Relaxed structures: P63/mmc Dy(10-10) on I41/amd ZrSiO4(100)

6 cells of Dy(10-10) on 3 of ZrSiO4(100), with [1-21-3] along [010]; the film is strained by +3.1% and −4.7% in the plane and +0.3% along its normal. The learned potential PET-MAD placed the film on the substrate, for up to three pairs of terminations. DFT then relaxed up to 6 Å on each side of the interface, with the rest of the substrate held and the rest of the film rigid, and the same atoms of each slab alone.

The interface (Dy48O144Si36Zr36), relaxed in r2SCAN+rVV10:
264
Lattice="0 6.6055 0 -17.9689 0 0 0 0 44.8" pbc="T T F"
O -13.22 3.301 7.103
O -7.23 3.301 7.103
O -1.24 3.301 7.103
O -12.238 6.604 7.102
O -6.248 6.604 7.102
O -0.259 6.604 7.102
O -14.582 1.187 8.147
O -8.592 1.187 8.147
O -2.603 1.187 8.147
O -16.862 2.111 8.146
O -10.872 2.111 8.146
O -4.883 2.111 8.146
O -16.863 4.492 8.145
O -10.873 4.492 8.145
O -4.884 4.492 8.145
O -14.584 5.413 8.145
O -8.594 5.413 8.145
O -2.604 5.413 8.145
Si -12.011 3.301 8.161
Si -6.021 3.301 8.161
Si -0.032 3.301 8.161
Si -13.445 6.603 8.161
Si -7.455 6.603 8.161
Si -1.465 6.603 8.161
Zr -14.904 3.301 8.323
Zr -8.914 3.301 8.323
Zr -2.924 3.301 8.323
Zr -16.544 6.603 8.322
Zr -10.554 6.603 8.322
Zr -4.564 6.603 8.322
O -12.988 3.302 9.509
O -6.999 3.302 9.509
O -1.009 3.302 9.509
O -12.466 6.604 9.509
O -6.476 6.604 9.509
O -0.487 6.604 9.509
O -15.377 3.302 10.359
O -9.387 3.302 10.359
O -3.398 3.302 10.359
O -16.07 6.604 10.36
O -10.081 6.604 10.36
O -4.091 6.604 10.36
Zr -11.998 0 11.572
Zr -6.009 0 11.572
Zr -0.019 0 11.572
O -13.914 1.22 11.579
O -7.924 1.22 11.579
O -1.935 1.22 11.579
O -17.533 2.082 11.58
O -11.543 2.082 11.58
O -5.554 2.082 11.58
Si -16.464 3.302 11.576
Zr -13.457 3.303 11.572
Si -10.474 3.302 11.576
Zr -7.467 3.303 11.572
Si -4.484 3.302 11.576
Zr -1.478 3.303 11.572
O -17.532 4.522 11.581
O -11.543 4.522 11.581
O -5.553 4.522 11.581
O -13.913 5.385 11.581
O -7.923 5.385 11.581
O -1.933 5.385 11.581
Si -14.982 6.604 11.576
Si -8.993 6.604 11.576
Si -3.003 6.604 11.576
O -16.047 0 12.794
O -10.058 0 12.794
O -4.068 0 12.794
O -15.398 3.303 12.794
O -9.409 3.303 12.794
O -3.419 3.303 12.794
O -12.404 0 13.661
O -6.414 0 13.661
O -0.424 0 13.661
O -13.052 3.303 13.661
O -7.063 3.303 13.661
O -1.073 3.303 13.661
Zr -16.471 0 14.879
Si -13.477 0 14.879
Zr -10.482 0 14.879
Si -7.487 0 14.879
Zr -4.492 0 14.879
Si -1.497 0 14.879
O -14.55 1.218 14.879
O -8.56 1.218 14.879
O -2.571 1.218 14.879
O -16.896 2.085 14.879
O -10.906 2.085 14.879
O -4.917 2.085 14.879
Zr -14.974 3.303 14.879
Si -11.979 3.303 14.879
Zr -8.985 3.303 14.879
Si -5.99 3.303 14.879
Zr -2.995 3.303 14.879
Si 0 3.303 14.879
O -16.896 4.521 14.879
O -10.906 4.521 14.879
O -4.917 4.521 14.879
O -14.55 5.387 14.879
O -8.56 5.387 14.879
O -2.571 5.387 14.879
O -12.404 0 16.097
O -6.414 0 16.097
O -0.424 0 16.097
O -13.052 3.303 16.097
O -7.063 3.303 16.097
O -1.073 3.303 16.097
O -16.047 0 16.964
O -10.058 0 16.964
O -4.068 0 16.964
O -15.398 3.303 16.964
O -9.409 3.303 16.964
O -3.419 3.303 16.964
Si -14.974 0 18.182
Zr -11.979 0 18.182
Si -8.985 0 18.182
Zr -5.99 0 18.182
Si -2.995 0 18.182
Zr 0 0 18.182
O -13.901 1.218 18.182
O -7.911 1.218 18.182
O -1.922 1.218 18.182
O -17.545 2.085 18.182
O -11.555 2.085 18.182
O -5.565 2.085 18.182
Si -16.471 3.303 18.182
Zr -13.477 3.303 18.182
Si -10.482 3.303 18.182
Zr -7.487 3.303 18.182
Si -4.492 3.303 18.182
Zr -1.497 3.303 18.182
O -17.545 4.521 18.182
O -11.555 4.521 18.182
O -5.565 4.521 18.182
O -13.901 5.387 18.182
O -7.911 5.387 18.182
O -1.922 5.387 18.182
O -16.047 0 19.4
O -10.058 0 19.4
O -4.068 0 19.4
O -15.398 3.303 19.4
O -9.409 3.303 19.4
O -3.419 3.303 19.4
O -12.404 0 20.266
O -6.414 0 20.266
O -0.424 0 20.266
O -13.052 3.303 20.266
O -7.063 3.303 20.266
O -1.073 3.303 20.266
Zr -4.493 0.002 21.498
Si -1.498 0.008 21.492
O -14.567 1.212 21.47
O -8.555 1.217 21.488
O -2.584 1.217 21.491
O -16.878 2.085 21.468
O -10.892 2.081 21.477
O -4.919 2.088 21.498
Si -17.954 3.295 21.469
Zr -14.967 3.297 21.482
Si -11.961 3.297 21.466
Zr -8.959 3.301 21.506
Si -5.992 3.312 21.497
Zr -2.983 3.308 21.463
O -16.889 4.518 21.488
O -10.897 4.517 21.49
O -4.91 4.527 21.47
O -14.561 5.382 21.483
O -8.574 5.39 21.476
O -2.572 5.395 21.485
Zr -16.486 6.604 21.497
Si -13.493 6.604 21.474
Zr -10.495 6.604 21.467
Si -7.49 6.598 21.482
O -12.459 0.006 22.71
O -0.446 0.025 22.72
O -13.031 3.266 22.677
O -7.046 3.348 22.723
O -1.049 3.276 22.677
O -6.434 6.578 22.711
O -10.093 0.012 23.542
O -3.397 3.393 23.531
O -16.045 0.011 23.609
O -9.378 3.236 23.625
O -15.362 3.306 23.603
O -4.049 6.593 23.653
O -11.539 4.483 24.631
O -17.509 2.102 24.735
O -5.506 2.099 24.683
Zr -13.459 3.244 24.744
Si -4.45 3.32 24.732
Si -9.048 6.572 24.743
Zr -5.96 0.053 24.809
Si -16.445 3.31 24.806
Si -10.464 3.294 24.8
Zr -1.463 3.436 24.751
O -17.475 4.566 24.794
Zr -12.007 6.513 24.8
Si -15.009 6.601 24.825
Zr -17.958 0.056 24.868
Si -3.001 0.053 24.875
O -13.933 1.204 24.872
O -7.978 1.175 24.927
O -1.975 1.322 24.921
O -11.521 2.04 24.917
Zr -7.498 3.272 24.918
O -13.976 5.339 24.907
O -7.971 5.372 24.868
O -1.91 5.46 24.853
O -5.528 4.531 24.976
O -3.438 3.388 26.018
O -10.095 6.525 26.041
O -15.463 3.245 26.133
O -15.938 0.008 26.17
O -3.924 0.081 26.232
O -9.573 3.287 26.173
Dy -11.189 1.796 27.333
Dy -2.241 1.818 27.343
Dy -14.251 4.923 27.349
Dy -5.374 4.326 27.391
Dy -8.05 6.474 27.41
Dy -14.415 1.565 27.708
Dy -2.232 5.151 28.038
Dy -17.333 3.269 28.08
Dy -11.106 5.215 28.077
Dy -5.263 0.949 28.2
Dy -8.265 3.133 28.244
Dy -17.221 6.558 28.189
Dy -9.711 0.903 30.28
Dy -3.747 3.138 30.316
Dy -12.733 3.185 30.275
Dy -0.961 1.194 30.437
Dy -15.581 5.021 30.381
Dy -6.779 5.332 30.364
Dy -12.738 6.5 30.962
Dy -15.757 1.828 31.103
Dy -3.786 6.406 31.142
Dy -6.729 2.019 31.221
Dy -9.787 4.23 31.217
Dy -0.76 4.422 31.162
Dy -11.239 2.021 33.364
Dy -2.254 2.021 33.364
Dy -14.234 4.223 33.364
Dy -5.249 4.223 33.364
Dy -17.229 6.425 33.364
Dy -8.244 6.425 33.364
Dy -14.235 0.921 34.413
Dy -5.251 0.921 34.413
Dy -17.23 3.123 34.413
Dy -8.246 3.123 34.413
Dy -11.241 5.325 34.413
Dy -2.256 5.325 34.413
Dy -9.743 0.924 36.413
Dy -0.758 0.924 36.413
Dy -12.738 3.126 36.413
Dy -3.753 3.126 36.413
Dy -15.733 5.328 36.413
Dy -6.748 5.328 36.413
Dy -15.729 2.028 37.516
Dy -6.744 2.028 37.516
Dy -9.739 4.229 37.516
Dy -0.754 4.229 37.516
Dy -12.734 6.431 37.516
Dy -3.749 6.431 37.516

The strained slab of P63/mmc Dy(10-10) alone (Dy48), relaxed in r2SCAN+rVV10:
48
Lattice="0 6.6055 0 -17.9689 0 0 0 0 24" pbc="T T F"
Dy -11.282 2.056 6.84
Dy -2.298 2.057 6.84
Dy -14.277 4.259 6.841
Dy -5.292 4.259 6.841
Dy -17.272 6.46 6.841
Dy -8.287 6.46 6.84
Dy -14.277 0.956 7.958
Dy -5.293 0.956 7.958
Dy -17.272 3.158 7.958
Dy -8.288 3.158 7.958
Dy -11.282 5.36 7.958
Dy -2.298 5.36 7.958
Dy -9.785 0.956 9.864
Dy -0.8 0.956 9.864
Dy -12.78 3.157 9.864
Dy -3.795 3.157 9.864
Dy -15.774 5.359 9.864
Dy -6.79 5.359 9.864
Dy -15.775 2.057 10.918
Dy -6.79 2.057 10.918
Dy -9.785 4.259 10.918
Dy -0.801 4.259 10.918
Dy -12.78 6.46 10.918
Dy -3.796 6.46 10.918
Dy -11.283 2.056 13.095
Dy -2.298 2.056 13.095
Dy -14.278 4.258 13.095
Dy -5.293 4.258 13.095
Dy -17.272 6.46 13.095
Dy -8.288 6.46 13.095
Dy -14.279 0.956 14.144
Dy -5.295 0.956 14.144
Dy -17.274 3.158 14.144
Dy -8.29 3.158 14.144
Dy -11.284 5.36 14.144
Dy -2.3 5.36 14.144
Dy -9.787 0.959 16.144
Dy -0.802 0.959 16.144
Dy -12.782 3.161 16.144
Dy -3.797 3.161 16.144
Dy -15.777 5.363 16.144
Dy -6.792 5.363 16.144
Dy -15.773 2.063 17.247
Dy -6.788 2.063 17.247
Dy -9.783 4.264 17.247
Dy -0.798 4.264 17.247
Dy -12.778 6.466 17.247
Dy -3.793 6.466 17.247
